Relaxed crystal structures

Mg2TaN3 (Cmc21), relaxed in r2SCAN:
{"group": "Cmc2_1", "cell": {"a": 10.125, "b": 5.94, "c": 5.257}, "sites": [["Mg", "8b", 0.1696, 0.3388, 0], ["Ta", "4a", 0, 0.1679, 0.4996], ["N", "8b", 0.1557, 0.324, 0.3996], ["N", "4a", 0, 0.1502, 0.8762]]}

YTa2N4 (Cmcm), relaxed in PBEsol:
{"group": "Cmcm", "cell": {"a": 3.097, "b": 10.116, "c": 10.264}, "sites": [["Y", "4c", 0, 0.1159, 0.25], ["Ta", "8f", 0, 0.3707, 0.0678], ["N", "4a", 0, 0, 0], ["N", "4c", 0, 0.4436, 0.25], ["N", "8f", 0, 0.2681, 0.6135]]}
